Relaxed crystal structures

In6Se7 (R-3m), relaxed in r2SCAN:
{"group": "R-3m", "cell": {"a": 4.051, "c": 70.922}, "sites": [["Se", "3a", 0, 0, 0], ["In", "6c", 0, 0, 0.0747], ["Se", "6c", 0, 0, 0.1432], ["Se", "6c", 0, 0, 0.2355], ["In", "6c", 0, 0, 0.3088], ["Se", "6c", 0, 0, 0.3863], ["In", "6c", 0, 0, 0.4585]]}

In2Se3 (P21), relaxed in r2SCAN+rVV10:
{"group": "P2_1", "cell": {"a": 3.948, "b": 19.004, "c": 3.958, "beta": 118.4}, "sites": [["In", "2a", 0.6444, 0.3498, 0.3547], ["In", "2a", 0.0049, 0.1491, 0.9932], ["Se", "2a", 0.4469, 0.2493, 0.8063], ["Se", "2a", -0.0096, 0.4188, 0.0143], ["Se", "2a", 0.6684, 0.0799, 0.3429]]}

In2Se3 (Cc), relaxed in r2SCAN+rVV10:
{"group": "Cc", "cell": {"a": 4.048, "b": 6.791, "c": 19.009, "beta": 90.55}, "sites": [["In", "4a", -0.0005, 0.6462, 0.3498], ["In", "4a", -0.0083, 0.0071, 0.1491], ["Se", "4a", 0.123, 0.3249, 0.2493], ["Se", "4a", 0.0068, -0.0105, 0.4188], ["Se", "4a", -0.0064, 0.664, 0.0799]]}

In4Se5 (C2), relaxed in r2SCAN+rVV10:
{"group": "C2", "cell": {"a": 6.864, "b": 4.036, "c": 18.076, "beta": 97.62}, "sites": [["In", "4c", 0.7138, 0.0056, 0.1062], ["In", "4c", 0.4712, 0, 0.4223], ["Se", "2a", 0, 0.1298, 0], ["Se", "4c", 0.3975, 0.0097, 0.1791], ["Se", "4c", 0.1106, -0.0001, 0.3509]]}

In2Se3 (Pna21), relaxed in r2SCAN+rVV10:
{"group": "Pna2_1", "cell": {"a": 6.987, "b": 3.945, "c": 18.965}, "sites": [["In", "4a", 0.6845, 0.0429, 0.3498], ["In", "4a", -0.0055, 0.0074, 0.1488], ["Se", "4a", 0.4054, 0.0342, 0.2502], ["Se", "4a", 0.0119, -0.0348, 0.4184], ["Se", "4a", 0.6698, -0.0149, 0.0798]]}

In2Se3 (Pc), relaxed in r2SCAN:
{"group": "Pc", "cell": {"a": 10.115, "b": 3.966, "c": 7.03, "beta": 103.95}, "sites": [["In", "2a", 0.194, 0.2015, 0.898], ["In", "2a", 0.8023, 0.2446, 0.0716], ["Se", "2a", 0.3256, 0.2883, 0.2706], ["Se", "2a", 0.6699, 0.2629, 0.7013], ["Se", "2a", 0.9998, 0.2089, 0.5556]]}

In3Se4 (P1), relaxed in r2SCAN+rVV10:
{"group": "P1", "cell": {"a": 3.97, "b": 3.969, "c": 27.425, "alpha": 90.38, "beta": 89.64, "gamma": 118.83}, "sites": [["Se", "1a", 0.672, 0.338, 0.8828], ["In", "1a", 0.0085, 0.9932, 0.9306], ["Se", "1a", 0.452, 0.797, -0.0001], ["In", "1a", 0.6472, 0.3527, 0.0694], ["Se", "1a", -0.0075, 0.0165, 0.1171], ["Se", "1a", 0.3121, 0.6569, 0.2286], ["In", "1a", 0.9641, -0.0036, 0.2763], ["Se", "1a", 0.7685, 0.4468, 0.3458], ["In", "1a", 0.3179, 0.6439, 0.4154], ["Se", "1a", -0.0214, -0.008, 0.4631], ["Se", "1a", 0.3214, 0.6642, 0.5768], ["In", "1a", -0.0165, 0.0021, 0.6235], ["In", "1a", -0.0184, 0.0054, 0.7251], ["Se", "1a", 0.3169, 0.6707, 0.7718]]}
